Relaxed structures: BePo

One point defect at a time was put into BePo: Be vacancy; H interstitial. The perfect cell has 32 atoms. In each cell the atoms and the lattice relaxed.

BePo (F-43m), relaxed in r2SCAN:
{"group": "F-43m", "cell": {"a": 5.87}, "sites": [["Be", "4a", 0, 0, 0], ["Po", "4d", 0.25, 0.25, 0.75]]}

BePo (F-43m), relaxed in r2SCAN+D3(BJ)-ATM:
{"group": "F-43m", "cell": {"a": 5.84}, "sites": [["Be", "4a", 0, 0, 0], ["Po", "4d", 0.25, 0.25, 0.75]]}

A neutral Be vacancy in BePo (F-43m), 32-atom cell, relaxed in r2SCAN:
{"group": "I-43m", "cell": {"a": 11.687}, "sites": [["Be", "6b", 0, 0, 0.5], ["Be", "24g", 0.0029, 0.2481, 0.7519], ["Po", "8c", 0.1208, 0.1208, 0.8792], ["Po", "24g", 0.1247, 0.1247, 0.3736]]}

A neutral Be vacancy in BePo (F-43m), 32-atom cell, relaxed in PBEsol:
{"group": "I-43m", "cell": {"a": 11.563}, "sites": [["Be", "6b", 0, 0, 0.5], ["Be", "24g", 0.0037, 0.2474, 0.7526], ["Po", "8c", 0.1178, 0.1178, 0.8822], ["Po", "24g", 0.1251, 0.1251, 0.3736]]}

A neutral Be vacancy in BePo (F-43m), 32-atom cell, relaxed in r2SCAN+D3(BJ)-ATM:
{"group": "I-43m", "cell": {"a": 11.621}, "sites": [["Be", "6b", 0, 0, 0.5], ["Be", "24g", 0.003, 0.248, 0.752], ["Po", "8c", 0.1198, 0.1198, 0.8802], ["Po", "24g", 0.1248, 0.1248, 0.3736]]}

A neutral H interstitial in BePo (F-43m), 32-atom cell, spin-polarized, relaxed in r2SCAN:
{"group": "I-43m", "cell": {"a": 11.757}, "sites": [["Be", "8c", 0.249, 0.249, 0.751], ["Be", "12d", 0, 0.25, 0.5], ["Be", "12e", 0, 0, 0.2507], ["H", "2a", 0, 0, 0], ["Po", "8c", 0.1257, 0.1257, 0.1257], ["Po", "24g", 0.1248, 0.1248, 0.6249]]}

A neutral H interstitial in BePo (F-43m), 32-atom cell, spin-polarized, relaxed in PBEsol:
{"group": "I-43m", "cell": {"a": 11.653}, "sites": [["Be", "8c", 0.2491, 0.2491, 0.7509], ["Be", "12d", 0, 0.25, 0.5], ["Be", "12e", 0, 0, 0.2505], ["H", "2a", 0, 0, 0], ["Po", "8c", 0.1256, 0.1256, 0.1256], ["Po", "24g", 0.1248, 0.3751, 0.3751]]}

A neutral H interstitial in BePo (F-43m), 32-atom cell, spin-polarized, relaxed in r2SCAN+D3(BJ)-ATM:
{"group": "I-43m", "cell": {"a": 11.696}, "sites": [["Be", "8c", 0.2487, 0.2487, 0.7513], ["Be", "12d", 0, 0.25, 0.5], ["Be", "12e", 0, 0, 0.2509], ["H", "2a", 0, 0, 0], ["Po", "8c", 0.1259, 0.1259, 0.1259], ["Po", "24g", 0.1245, 0.3752, 0.3752]]}
